Relaxed structures: Fe13Si3

One point defect at a time was put into Fe13Si3: Fe vacancy (site 2 of 4); C interstitial. The perfect cell has 32 atoms. Its lattice was held, and the atoms relaxed.

A neutral Fe vacancy (site 2 of 4) in Fe13Si3 (Pm-3m), 32-atom cell, spin-polarized, relaxed in PBEsol:
{"group": "Fm-3m", "cell": {"a": 11.084}, "sites": [["Fe", "4b", 0, 0, 0.5], ["Fe", "8c", 0.25, 0.25, 0.25], ["Fe", "24e", 0, 0, 0.2511], ["Fe", "32f", 0.1215, 0.1215, 0.1215], ["Fe", "32f", 0.1263, 0.1263, 0.3737], ["Si", "24d", 0, 0.25, 0.25]]}

A neutral C interstitial in Fe13Si3 (Pm-3m), 32-atom cell, spin-polarized, relaxed in PBEsol:
{"group": "I4mm", "cell": {"a": 7.837, "c": 11.084}, "sites": [["C", "2a", 0, 0, 0.1243], ["Fe", "2a", 0, 0, 0.2803], ["Fe", "2a", 0, 0, 0.5039], ["Fe", "2a", 0, 0, 0.7444], ["Fe", "2a", 0, 0, 0.9658], ["Fe", "4b", 0, 0.5, 0.0008], ["Fe", "8c", 0.2495, 0.2495, 0.2487], ["Fe", "8d", 0, 0.2443, 0.1205], ["Fe", "8d", 0, 0.2522, 0.6233], ["Fe", "8d", 0, 0.2556, 0.3781], ["Fe", "8d", 0, 0.2577, 0.87], ["Si", "4b", 0, 0.5, 0.2447], ["Si", "8c", 0.2494, 0.2494, 0.4975]]}
